Relaxed structures from a DFT study of Ga on W's site in free-standing monolayer 2H-WSe2

They can include metastable forms and reference structures, such as a clean host or a free molecule. Learned potentials proposed many of the starting structures, and made any amorphous part.

A slab (GaSe72W35, charge +1, net moment 4 μB), relaxed in r2SCAN+rVV10:
108
Lattice="19.7951 0 0 -9.8975 17.143 0 0 0 19" pbc="T T F"
Se 6.603 1.909 7.835
Se 9.899 1.908 7.833
Se 13.193 1.909 7.837
Se -1.658 4.824 7.809
Se 1.66 4.825 7.813
Se 4.95 4.767 7.831
Se 8.246 4.766 7.833
Se 11.55 4.767 7.834
Se 14.848 4.767 7.83
Se -3.299 7.636 7.831
Se 0.002 7.642 7.832
Se 3.301 7.636 7.83
Se 6.601 7.622 7.834
Se 9.899 7.618 7.835
Se 13.194 7.621 7.834
Se -4.939 10.47 7.833
Se -1.647 10.482 7.83
Se 1.649 10.484 7.831
Se 4.943 10.469 7.833
Se 8.245 10.478 7.835
Se 11.552 10.479 7.833
Se -6.551 13.301 7.8
Se -3.28 13.33 7.835
Se 0.002 13.332 7.831
Se 3.283 13.33 7.838
Se 6.554 13.303 7.802
Se -4.894 16.17 7.812
Se -1.637 16.192 7.828
Se 1.639 16.194 7.829
Se 4.898 16.171 7.81
Se 3.289 1.904 7.852
Se 16.508 1.904 7.854
Se 0.001 1.995 7.86
Se 9.899 13.347 7.856
Se -8.171 16.15 7.863
Se 8.175 16.151 7.865
Ga 0.006 0.004 9.498
W 9.897 0 9.5
W 4.953 2.865 9.5
W 8.254 2.862 9.5
W 11.542 2.865 9.5
W 14.841 2.868 9.5
W -1.673 2.979 9.5
W 1.677 2.975 9.5
W -3.304 5.739 9.5
W -0.002 5.744 9.5
W 3.309 5.742 9.5
W 6.595 5.718 9.5
W 9.896 5.713 9.5
W 13.204 5.716 9.5
W -4.948 8.571 9.5
W -1.645 8.585 9.5
W 1.65 8.586 9.501
W 4.948 8.571 9.5
W 8.251 8.573 9.5
W 11.547 8.577 9.5
W -6.581 11.428 9.5
W -3.291 11.428 9.5
W 0 11.429 9.501
W 3.296 11.424 9.501
W 6.582 11.431 9.5
W 9.9 11.419 9.5
W -8.152 14.201 9.5
W 8.158 14.2 9.5
W -4.934 14.271 9.5
W -1.636 14.292 9.5
W 1.638 14.294 9.501
W 4.937 14.275 9.501
W -6.483 17.118 9.5
W -3.277 17.136 9.5
W 3.284 17.134 9.501
W 6.483 17.118 9.501
Se 3.289 1.903 11.148
Se 16.508 1.905 11.147
Se 0.002 1.994 11.139
Se 9.899 13.347 11.144
Se -8.172 16.151 11.136
Se 8.175 16.151 11.136
Se 6.603 1.909 11.165
Se 9.898 1.908 11.168
Se 13.193 1.909 11.164
Se -1.658 4.824 11.192
Se 1.66 4.824 11.187
Se 4.95 4.766 11.17
Se 8.246 4.766 11.167
Se 11.55 4.768 11.167
Se 14.848 4.767 11.171
Se -3.299 7.636 11.169
Se 0.002 7.642 11.169
Se 3.301 7.636 11.171
Se 6.601 7.622 11.167
Se 9.899 7.618 11.166
Se 13.194 7.621 11.167
Se -4.94 10.47 11.167
Se -1.647 10.482 11.171
Se 1.649 10.484 11.171
Se 4.944 10.469 11.168
Se 8.245 10.477 11.165
Se 11.552 10.479 11.168
Se -6.552 13.301 11.2
Se -3.28 13.331 11.165
Se 0.002 13.332 11.17
Se 3.282 13.329 11.163
Se 6.555 13.303 11.199
Se -4.894 16.17 11.188
Se -1.637 16.192 11.173
Se 1.639 16.195 11.172
Se 4.898 16.171 11.192

A slab (GaSe72W35, charge +1, net moment 2 μB), relaxed in HSE06:
108
Lattice="19.7233 0 0 -9.8616 17.0809 0 0 0 19" pbc="T T F"
Se 3.293 1.906 7.849
Se 6.586 1.901 7.836
Se 9.866 1.9 7.831
Se 13.155 1.896 7.837
Se 8.224 4.745 7.836
Se 11.51 4.742 7.841
Se 14.797 4.739 7.837
Se -1.647 4.825 7.796
Se 1.661 4.816 7.81
Se 4.94 4.755 7.835
Se -3.293 7.604 7.84
Se 0.002 7.617 7.839
Se 3.295 7.609 7.831
Se 6.579 7.589 7.833
Se 9.865 7.586 7.836
Se 13.149 7.587 7.831
Se -4.927 10.431 7.834
Se -1.645 10.444 7.83
Se 1.636 10.442 7.832
Se 4.919 10.423 7.831
Se 8.213 10.425 7.835
Se 11.509 10.427 7.836
Se 6.52 13.234 7.809
Se -6.54 13.254 7.81
Se -3.28 13.281 7.84
Se -0.006 13.283 7.83
Se 3.265 13.27 7.839
Se 9.859 13.277 7.849
Se -4.887 16.118 7.81
Se -1.636 16.132 7.834
Se 1.629 16.131 7.84
Se 4.858 16.095 7.795
Se 16.483 1.871 7.876
Se 0.008 2.021 7.867
Se -8.166 16.101 7.862
Se 8.113 16.062 7.864
W 9.857 0.008 9.499
Ga 19.715 0.004 9.487
W 8.229 2.847 9.499
W 11.509 2.837 9.499
W 14.794 2.845 9.501
W 4.948 2.858 9.498
W -1.645 3.017 9.502
W 1.7 2.979 9.499
W -3.281 5.7 9.5
W -0.002 5.716 9.5
W 3.295 5.722 9.499
W 6.581 5.697 9.499
W 9.865 5.692 9.499
W 13.159 5.695 9.499
W 4.935 8.538 9.499
W 8.218 8.533 9.499
W 11.511 8.531 9.499
W 14.783 8.54 9.499
W -1.646 8.558 9.499
W 1.651 8.554 9.499
W -6.564 11.38 9.498
W -3.284 11.38 9.499
W -0.005 11.39 9.499
W 3.279 11.374 9.499
W 6.554 11.367 9.499
W 9.86 11.367 9.498
W -8.152 14.15 9.496
W 8.132 14.12 9.497
W -4.928 14.232 9.498
W -1.636 14.235 9.499
W 1.627 14.227 9.499
W 4.909 14.225 9.499
W 6.427 16.996 9.499
W -6.469 17.066 9.496
W -3.275 17.075 9.498
W 3.284 17.073 9.5
Se 3.293 1.904 11.146
Se 16.483 1.87 11.126
Se 0.008 2.02 11.13
Se 9.859 13.278 11.145
Se -8.172 16.106 11.122
Se 8.118 16.065 11.128
Se 6.585 1.9 11.161
Se 9.865 1.9 11.167
Se 13.154 1.896 11.163
Se 8.224 4.745 11.162
Se 11.51 4.742 11.158
Se 14.797 4.74 11.163
Se -1.647 4.827 11.205
Se 1.661 4.815 11.188
Se 4.94 4.754 11.162
Se -3.294 7.605 11.159
Se 0.002 7.618 11.159
Se 3.295 7.609 11.166
Se 6.579 7.589 11.165
Se 9.865 7.587 11.162
Se 13.149 7.588 11.167
Se -4.927 10.432 11.163
Se -1.645 10.445 11.168
Se 1.636 10.442 11.166
Se 4.92 10.423 11.166
Se 8.214 10.426 11.162
Se 11.508 10.428 11.16
Se 6.522 13.235 11.187
Se -6.542 13.256 11.184
Se -3.281 13.281 11.157
Se -0.007 13.283 11.168
Se 3.265 13.27 11.159
Se -4.889 16.119 11.184
Se -1.637 16.132 11.164
Se 1.628 16.13 11.159
Se 4.858 16.094 11.204

A slab (GaSe72W35, charge +1), relaxed in HSE06:
108
Lattice="19.7233 0 0 -9.8616 17.0809 0 0 0 19" pbc="T T F"
Se -7.952 16.026 7.633
Se 7.957 16.029 7.639
Se 9.862 13.196 7.734
Se 8.2 10.391 7.848
Se 11.523 10.391 7.848
Se -6.514 13.217 7.808
Se 6.515 13.219 7.809
Se -4.826 16.114 7.825
Se 4.827 16.115 7.826
Se 6.564 1.915 7.915
Se 9.862 1.904 7.908
Se 13.159 1.914 7.916
Se 4.918 4.74 7.933
Se 8.213 4.738 7.917
Se 11.51 4.738 7.917
Se 14.805 4.74 7.933
Se -3.283 7.589 7.924
Se 0 7.596 7.942
Se 3.283 7.589 7.924
Se 6.566 7.569 7.896
Se 9.862 7.564 7.885
Se 13.158 7.569 7.897
Se -4.909 10.409 7.872
Se -1.634 10.428 7.899
Se 1.634 10.428 7.899
Se 4.909 10.41 7.872
Se -3.255 13.263 7.873
Se 0 13.279 7.888
Se 3.255 13.263 7.874
Se -1.625 16.137 7.902
Se 1.625 16.137 7.902
Se 3.217 1.924 7.983
Se 16.506 1.924 7.985
Se -1.629 4.783 7.956
Se 1.628 4.783 7.955
Se 0 1.928 8.12
Ga 9.865 16.603 8.992
W 8.225 14.144 9.392
W 11.499 14.144 9.391
W 8.219 8.524 9.541
W 11.504 8.524 9.541
W -6.561 11.366 9.511
W -3.287 11.377 9.547
W 3.287 11.377 9.547
W 6.561 11.367 9.511
W 9.862 11.366 9.476
W -4.912 14.23 9.505
W 4.912 14.23 9.506
W -6.445 17.007 9.498
W 6.445 17.007 9.501
W 6.581 -0.001 9.559
W 9.862 0.009 9.57
W 13.142 -0.001 9.56
W 4.932 2.849 9.599
W 8.219 2.839 9.579
W 11.504 2.839 9.579
W 14.791 2.849 9.6
W -3.292 5.712 9.61
W 0 5.729 9.64
W 3.292 5.712 9.609
W 6.569 5.692 9.58
W 9.861 5.69 9.57
W 13.154 5.692 9.581
W 4.939 8.544 9.563
W 14.784 8.543 9.563
W -1.649 8.558 9.587
W 1.649 8.558 9.587
W 0 11.392 9.564
W -1.636 14.227 9.553
W 1.636 14.227 9.553
W -1.639 3.007 9.713
W 1.639 3.007 9.713
Se -8.246 16.177 10.96
Se 8.25 16.178 10.957
Se -6.61 13.293 11.132
Se 6.611 13.294 11.133
Se 9.862 13.29 11.098
Se 3.275 1.837 11.234
Se 16.448 1.838 11.236
Se 6.579 1.885 11.243
Se 9.861 1.894 11.245
Se 13.144 1.885 11.244
Se 8.222 4.744 11.237
Se 11.501 4.744 11.237
Se -3.309 7.631 11.249
Se 3.309 7.631 11.249
Se 6.587 7.602 11.227
Se 9.861 7.598 11.217
Se 13.136 7.602 11.228
Se 8.229 10.447 11.17
Se 11.495 10.447 11.17
Se -4.946 10.452 11.21
Se -1.65 10.463 11.233
Se 1.651 10.463 11.233
Se 4.946 10.452 11.21
Se -3.298 13.279 11.197
Se 0 13.288 11.226
Se 3.298 13.279 11.198
Se -4.894 16.087 11.217
Se -1.64 16.123 11.222
Se 1.639 16.123 11.223
Se 4.894 16.087 11.218
Se 4.943 4.747 11.261
Se 14.78 4.747 11.261
Se -1.674 4.879 11.346
Se 1.674 4.878 11.346
Se 0 7.654 11.267
Se 0 2.126 11.367

A slab (GaSe72W35, charge +1), relaxed in HSE06:
108
Lattice="19.7233 0 0 -9.8616 17.0809 0 0 0 19" pbc="T T F"
Se 3.295 1.906 7.849
Se 6.587 1.9 7.836
Se 9.866 1.899 7.831
Se 13.155 1.896 7.837
Se 8.224 4.745 7.836
Se 11.51 4.741 7.841
Se 14.797 4.739 7.837
Se -1.647 4.824 7.796
Se 1.66 4.815 7.811
Se 4.94 4.755 7.836
Se -3.293 7.604 7.84
Se 0.002 7.617 7.84
Se 3.294 7.608 7.832
Se 6.579 7.588 7.833
Se 9.865 7.586 7.836
Se 13.149 7.587 7.831
Se -4.926 10.431 7.834
Se -1.644 10.444 7.83
Se 1.636 10.442 7.832
Se 4.919 10.423 7.832
Se 8.214 10.425 7.835
Se 11.509 10.427 7.836
Se 6.52 13.234 7.809
Se -6.54 13.254 7.81
Se -3.28 13.28 7.841
Se -0.006 13.282 7.83
Se 3.265 13.27 7.839
Se 9.858 13.276 7.849
Se -4.887 16.118 7.811
Se -1.635 16.131 7.834
Se 1.629 16.13 7.84
Se 4.858 16.095 7.795
Se 16.483 1.87 7.877
Se 0.009 2.018 7.869
Se -8.168 16.103 7.863
Se 8.112 16.062 7.863
W 9.857 0.008 9.499
Ga 19.709 0.003 9.488
W 8.23 2.846 9.499
W 11.509 2.837 9.5
W 14.795 2.845 9.501
W 4.949 2.858 9.498
W -1.643 3.016 9.502
W 1.702 2.977 9.5
W -3.281 5.7 9.5
W -0.003 5.716 9.5
W 3.295 5.721 9.499
W 6.581 5.697 9.499
W 9.865 5.691 9.499
W 13.159 5.695 9.5
W 4.936 8.537 9.499
W 8.218 8.533 9.499
W 11.511 8.53 9.499
W 14.783 8.54 9.499
W -1.646 8.558 9.499
W 1.651 8.554 9.499
W -6.564 11.38 9.498
W -3.284 11.38 9.499
W -0.005 11.39 9.499
W 3.279 11.374 9.499
W 6.554 11.367 9.499
W 9.86 11.367 9.498
W -8.152 14.149 9.496
W 8.133 14.118 9.497
W -4.928 14.232 9.498
W -1.636 14.234 9.499
W 1.627 14.227 9.499
W 4.909 14.225 9.499
W 6.427 16.995 9.499
W -6.468 17.067 9.496
W -3.275 17.075 9.498
W 3.283 17.072 9.5
Se 3.295 1.904 11.146
Se 16.483 1.869 11.125
Se 0.009 2.018 11.13
Se 9.859 13.277 11.145
Se -8.174 16.107 11.122
Se 8.117 16.063 11.128
Se 6.586 1.9 11.161
Se 9.865 1.899 11.167
Se 13.155 1.896 11.163
Se 8.224 4.744 11.162
Se 11.51 4.742 11.158
Se 14.797 4.74 11.163
Se -1.648 4.826 11.205
Se 1.661 4.815 11.188
Se 4.94 4.754 11.162
Se -3.294 7.605 11.159
Se 0.002 7.618 11.159
Se 3.295 7.608 11.166
Se 6.58 7.588 11.165
Se 9.865 7.586 11.162
Se 13.149 7.587 11.167
Se -4.927 10.432 11.164
Se -1.645 10.445 11.168
Se 1.636 10.442 11.166
Se 4.92 10.423 11.166
Se 8.214 10.425 11.161
Se 11.509 10.427 11.161
Se 6.522 13.235 11.187
Se -6.542 13.255 11.185
Se -3.281 13.281 11.156
Se -0.007 13.282 11.168
Se 3.265 13.269 11.159
Se -4.889 16.118 11.184
Se -1.636 16.131 11.164
Se 1.628 16.13 11.159
Se 4.858 16.094 11.204

A slab (GaSe72W35, net moment 3 μB), relaxed in HSE06:
108
Lattice="19.7233 0 0 -9.8616 17.0809 0 0 0 19" pbc="T T F"
Se 6.581 1.898 7.838
Se 9.862 1.9 7.835
Se 13.144 1.897 7.839
Se 4.934 4.75 7.838
Se 8.219 4.745 7.839
Se 11.505 4.745 7.839
Se 14.79 4.75 7.838
Se -1.653 4.806 7.81
Se 1.654 4.806 7.81
Se -3.291 7.605 7.836
Se 0 7.611 7.84
Se 3.292 7.605 7.835
Se 6.577 7.59 7.835
Se 9.862 7.591 7.839
Se 13.147 7.591 7.835
Se -4.922 10.428 7.836
Se -1.64 10.441 7.833
Se 1.64 10.441 7.833
Se 4.922 10.428 7.836
Se 8.215 10.433 7.839
Se 11.508 10.434 7.839
Se -6.526 13.247 7.811
Se 6.526 13.246 7.811
Se -3.27 13.276 7.841
Se 0 13.281 7.833
Se 3.27 13.275 7.841
Se -4.873 16.11 7.811
Se -1.63 16.129 7.836
Se 1.63 16.129 7.836
Se 4.873 16.109 7.811
Se 3.282 1.894 7.859
Se 16.444 1.894 7.86
Se 0.001 1.991 7.869
Se 9.862 13.292 7.86
Se -8.137 16.085 7.869
Se 8.137 16.084 7.868
Ga -0.001 0.001 9.497
W 9.862 0.003 9.5
W 8.223 2.845 9.5
W 11.502 2.845 9.5
W 4.942 2.853 9.5
W 14.782 2.853 9.5
W -1.675 2.971 9.5
W 1.677 2.971 9.5
W -3.288 5.715 9.5
W 0.001 5.713 9.5
W 3.289 5.714 9.499
W 6.576 5.698 9.5
W 9.862 5.694 9.5
W 13.149 5.698 9.5
W 4.934 8.539 9.5
W 8.215 8.538 9.5
W 11.509 8.538 9.5
W 14.79 8.539 9.5
W -1.647 8.553 9.5
W 1.648 8.552 9.5
W -6.557 11.377 9.5
W -3.279 11.378 9.5
W 0 11.387 9.5
W 3.279 11.378 9.5
W 6.557 11.376 9.5
W 9.862 11.375 9.5
W -8.127 14.144 9.5
W 8.127 14.144 9.5
W -4.914 14.225 9.5
W -1.631 14.231 9.5
W 1.631 14.231 9.5
W 4.914 14.224 9.5
W -6.451 17.048 9.5
W 6.451 17.046 9.5
W -3.269 17.071 9.5
W 3.269 17.071 9.5
Se 3.281 1.894 11.141
Se 16.444 1.894 11.14
Se 0.001 1.991 11.13
Se 9.862 13.293 11.141
Se -8.139 16.087 11.129
Se 8.138 16.085 11.13
Se 6.581 1.898 11.161
Se 9.862 1.9 11.165
Se 13.144 1.898 11.161
Se 4.934 4.75 11.161
Se 8.219 4.745 11.16
Se 11.505 4.745 11.16
Se 14.79 4.75 11.161
Se -1.653 4.807 11.189
Se 1.654 4.806 11.189
Se -3.291 7.605 11.164
Se 0 7.611 11.159
Se 3.292 7.604 11.164
Se 6.577 7.59 11.164
Se 9.862 7.59 11.161
Se 13.147 7.59 11.165
Se -4.921 10.428 11.164
Se -1.639 10.441 11.166
Se 1.64 10.44 11.166
Se 4.922 10.428 11.164
Se 8.215 10.433 11.162
Se 11.508 10.433 11.162
Se -6.526 13.247 11.19
Se 6.526 13.246 11.189
Se -3.27 13.276 11.159
Se 0 13.281 11.167
Se 3.27 13.275 11.16
Se -4.873 16.11 11.189
Se -1.63 16.129 11.164
Se 1.63 16.129 11.164
Se 4.873 16.109 11.189

A slab (GaSe72W35, net moment 1 μB), relaxed in HSE06:
108
Lattice="19.7233 0 0 -9.8616 17.0809 0 0 0 19" pbc="T T F"
Se 6.581 1.898 7.838
Se 9.862 1.9 7.835
Se 13.143 1.897 7.839
Se 8.219 4.745 7.839
Se 11.505 4.745 7.839
Se 14.79 4.75 7.839
Se -1.652 4.805 7.811
Se 1.653 4.806 7.81
Se 4.934 4.751 7.838
Se -3.292 7.605 7.836
Se 0 7.611 7.841
Se 3.291 7.605 7.835
Se 6.576 7.591 7.835
Se 9.862 7.591 7.839
Se 13.147 7.591 7.835
Se -4.922 10.428 7.836
Se -1.64 10.441 7.833
Se 1.639 10.44 7.833
Se 4.921 10.428 7.836
Se 8.214 10.433 7.838
Se 11.508 10.434 7.839
Se -6.527 13.248 7.81
Se 6.525 13.246 7.812
Se -3.271 13.276 7.841
Se -0.001 13.28 7.833
Se 3.269 13.275 7.841
Se -4.874 16.11 7.81
Se -1.63 16.129 7.835
Se 1.629 16.129 7.836
Se 4.872 16.109 7.812
Se 3.282 1.895 7.859
Se 16.443 1.894 7.86
Se 0.001 1.988 7.871
Se 9.862 13.292 7.86
Se -8.14 16.088 7.87
Se 8.137 16.084 7.87
Ga -0.002 0.001 9.498
W 9.861 0.003 9.5
W 8.223 2.846 9.5
W 11.502 2.845 9.5
W 4.942 2.853 9.5
W 14.782 2.852 9.5
W -1.678 2.971 9.501
W 1.68 2.971 9.5
W -3.287 5.715 9.5
W 0 5.712 9.5
W 3.288 5.715 9.5
W 6.576 5.698 9.5
W 9.862 5.694 9.5
W 13.148 5.698 9.5
W 4.933 8.539 9.5
W 8.215 8.538 9.5
W 11.509 8.538 9.5
W 14.789 8.539 9.5
W -1.648 8.553 9.5
W 1.648 8.552 9.5
W -6.557 11.377 9.5
W -3.279 11.378 9.5
W -0.001 11.387 9.5
W 3.278 11.378 9.5
W 6.556 11.375 9.5
W 9.86 11.375 9.5
W -8.128 14.142 9.5
W 8.128 14.144 9.5
W -4.916 14.226 9.5
W -1.632 14.232 9.5
W 1.631 14.231 9.5
W 4.912 14.223 9.5
W 6.451 17.047 9.5
W -6.449 17.051 9.5
W -3.269 17.071 9.5
W 3.267 17.071 9.5
Se 3.283 1.895 11.141
Se 16.443 1.894 11.141
Se 0.002 1.989 11.131
Se 9.862 13.292 11.141
Se -8.141 16.09 11.127
Se 8.138 16.085 11.13
Se 6.581 1.898 11.161
Se 9.862 1.9 11.164
Se 13.143 1.897 11.162
Se 8.219 4.745 11.161
Se 11.505 4.745 11.161
Se -1.652 4.806 11.19
Se 1.653 4.806 11.189
Se 4.934 4.751 11.161
Se 14.79 4.75 11.161
Se -3.292 7.605 11.164
Se 0 7.611 11.159
Se 3.291 7.605 11.164
Se 6.576 7.59 11.164
Se 9.862 7.59 11.161
Se 13.147 7.591 11.165
Se -4.922 10.428 11.164
Se -1.64 10.441 11.166
Se 1.639 10.44 11.166
Se 4.921 10.427 11.164
Se 8.214 10.433 11.162
Se 11.508 10.434 11.161
Se -6.527 13.248 11.19
Se 6.525 13.246 11.189
Se -3.271 13.276 11.159
Se -0.001 13.28 11.167
Se 3.269 13.275 11.16
Se -4.874 16.11 11.189
Se -1.63 16.129 11.164
Se 1.629 16.129 11.164
Se 4.872 16.109 11.189

A slab (GaSe72W35, charge -1, net moment 2 μB), relaxed in r2SCAN+rVV10:
108
Lattice="19.7951 0 0 -9.8975 17.143 0 0 0 19" pbc="T T F"
Se 6.594 1.9 7.838
Se 9.898 1.901 7.833
Se 13.201 1.9 7.837
Se -1.656 4.838 7.805
Se 1.657 4.838 7.805
Se 4.944 4.761 7.836
Se 8.246 4.755 7.839
Se 11.549 4.755 7.838
Se 14.851 4.761 7.836
Se -3.303 7.638 7.833
Se 0 7.65 7.836
Se 3.304 7.637 7.833
Se 6.597 7.611 7.835
Se 9.898 7.609 7.835
Se 13.199 7.612 7.835
Se -4.94 10.467 7.829
Se -1.646 10.483 7.831
Se 1.646 10.483 7.831
Se 4.941 10.467 7.829
Se 8.241 10.459 7.839
Se 11.555 10.459 7.839
Se -6.572 13.299 7.821
Se -3.29 13.322 7.84
Se 0 13.331 7.83
Se 3.29 13.322 7.839
Se 6.573 13.299 7.821
Se 9.898 13.296 7.83
Se -4.901 16.163 7.804
Se -1.641 16.185 7.836
Se 1.641 16.185 7.835
Se 4.902 16.163 7.804
Se 3.272 1.889 7.865
Se 16.523 1.889 7.865
Se 0.001 2.014 7.874
Se -8.195 16.142 7.869
Se 8.196 16.142 7.869
W 9.898 0 9.5
W 8.249 2.848 9.501
W 11.547 2.848 9.5
W 4.947 2.858 9.501
W 14.849 2.858 9.5
W -1.668 3.003 9.501
W 1.669 3.003 9.501
W -3.298 5.741 9.5
W 0 5.75 9.5
W 3.298 5.742 9.501
W 6.593 5.71 9.501
W 9.898 5.707 9.5
W 13.202 5.71 9.5
W -4.95 8.574 9.5
W -1.653 8.589 9.5
W 1.653 8.589 9.501
W 4.95 8.574 9.501
W 8.246 8.555 9.5
W 11.55 8.555 9.5
W -6.573 11.413 9.501
W -3.294 11.417 9.501
W 0 11.433 9.501
W 3.295 11.417 9.5
W 6.574 11.412 9.5
W 9.898 11.408 9.5
W 8.225 14.174 9.499
W 11.571 14.174 9.5
W -4.937 14.279 9.501
W -1.64 14.279 9.501
W 1.64 14.279 9.5
W 4.938 14.278 9.5
W -6.488 17.086 9.5
W -3.292 17.128 9.501
W 3.292 17.128 9.5
W 6.489 17.086 9.499
Ga 9.897 17.1 9.496
Se 3.272 1.889 11.136
Se 16.523 1.889 11.135
Se 0 2.015 11.127
Se -8.198 16.144 11.127
Se 8.198 16.144 11.128
Se 6.594 1.9 11.163
Se 9.898 1.901 11.167
Se 13.202 1.9 11.163
Se -1.657 4.839 11.196
Se 1.657 4.839 11.196
Se 4.944 4.761 11.165
Se 8.246 4.755 11.163
Se 11.55 4.755 11.162
Se 14.851 4.761 11.164
Se -3.303 7.637 11.168
Se 0 7.65 11.165
Se 3.304 7.638 11.168
Se 6.597 7.611 11.166
Se 9.898 7.609 11.166
Se 13.199 7.611 11.166
Se -4.94 10.467 11.172
Se -1.646 10.483 11.17
Se 1.647 10.483 11.17
Se 4.941 10.467 11.171
Se 8.241 10.459 11.161
Se 11.554 10.459 11.161
Se -6.573 13.3 11.179
Se -3.29 13.322 11.162
Se 0 13.331 11.171
Se 3.29 13.323 11.161
Se 6.573 13.3 11.179
Se 9.898 13.297 11.17
Se -4.902 16.163 11.196
Se -1.641 16.186 11.165
Se 1.642 16.186 11.165
Se 4.902 16.163 11.195

A slab (GaSe72W35, charge -1), relaxed in r2SCAN+rVV10:
108
Lattice="19.7951 0 0 -9.8975 17.143 0 0 0 19" pbc="T T F"
Se 3.314 1.906 7.837
Se 6.605 1.902 7.84
Se 9.898 1.905 7.833
Se 13.19 1.902 7.841
Se 16.481 1.907 7.836
Se -1.657 4.791 7.82
Se 1.658 4.792 7.819
Se 4.952 4.771 7.836
Se 8.25 4.764 7.835
Se 11.546 4.764 7.835
Se 14.843 4.771 7.836
Se -3.297 7.624 7.831
Se 0 7.623 7.837
Se 3.297 7.624 7.831
Se 6.6 7.621 7.833
Se 9.898 7.625 7.839
Se 13.196 7.621 7.833
Se -4.934 10.461 7.836
Se -1.642 10.471 7.829
Se 1.642 10.471 7.829
Se 4.934 10.461 7.836
Se 8.247 10.486 7.838
Se 11.548 10.486 7.839
Se -6.524 13.285 7.787
Se -3.275 13.321 7.839
Se 0 13.324 7.83
Se 3.275 13.321 7.839
Se 6.525 13.285 7.787
Se -4.9 16.168 7.814
Se -1.636 16.185 7.83
Se 1.636 16.185 7.83
Se 4.901 16.168 7.815
Se 0 1.929 7.882
Se 9.898 13.391 7.887
Se -8.16 16.131 7.872
Se 8.161 16.132 7.872
W 3.43 0.017 9.499
W 9.898 -0.001 9.5
W 16.367 0.019 9.499
W 1.694 2.922 9.499
W 4.953 2.866 9.499
W 8.255 2.857 9.499
W 11.54 2.858 9.499
W 14.842 2.866 9.499
W 18.1 2.92 9.499
W -3.296 5.733 9.499
W 0 5.721 9.499
W 3.296 5.733 9.499
W 6.602 5.72 9.499
W 9.898 5.717 9.499
W 13.193 5.72 9.499
W -4.944 8.563 9.499
W -1.65 8.576 9.499
W 1.65 8.576 9.499
W 4.944 8.563 9.499
W 8.243 8.578 9.499
W 11.552 8.578 9.499
W -6.573 11.427 9.5
W -3.282 11.414 9.5
W 0 11.423 9.5
W 3.282 11.414 9.5
W 6.573 11.426 9.5
W 9.897 11.436 9.5
W -8.082 14.199 9.501
W 8.083 14.2 9.501
W -4.932 14.263 9.5
W -1.632 14.283 9.5
W 1.632 14.283 9.5
W 4.932 14.263 9.5
W -3.279 17.122 9.5
W 3.278 17.122 9.5
Ga 9.898 17.101 9.493
Se 0 1.925 11.111
Se 9.898 13.39 11.114
Se -8.162 16.132 11.125
Se 8.164 16.132 11.125
Se 3.313 1.906 11.161
Se 6.605 1.903 11.158
Se 9.898 1.905 11.166
Se 13.19 1.903 11.159
Se 16.481 1.907 11.163
Se -1.657 4.79 11.179
Se 1.657 4.791 11.179
Se 4.952 4.771 11.163
Se 8.249 4.764 11.163
Se 11.546 4.764 11.163
Se 14.843 4.771 11.163
Se -3.297 7.624 11.168
Se 0 7.623 11.162
Se 3.297 7.624 11.168
Se 6.6 7.621 11.165
Se 9.898 7.625 11.16
Se 13.196 7.621 11.165
Se -4.934 10.461 11.163
Se -1.642 10.47 11.17
Se 1.642 10.47 11.17
Se 4.934 10.461 11.163
Se 8.247 10.485 11.161
Se 11.549 10.485 11.161
Se -6.524 13.285 11.213
Se -3.275 13.321 11.161
Se 0 13.324 11.169
Se 3.275 13.321 11.161
Se 6.524 13.284 11.213
Se -4.9 16.168 11.185
Se -1.636 16.185 11.169
Se 1.636 16.185 11.169
Se 4.902 16.169 11.185
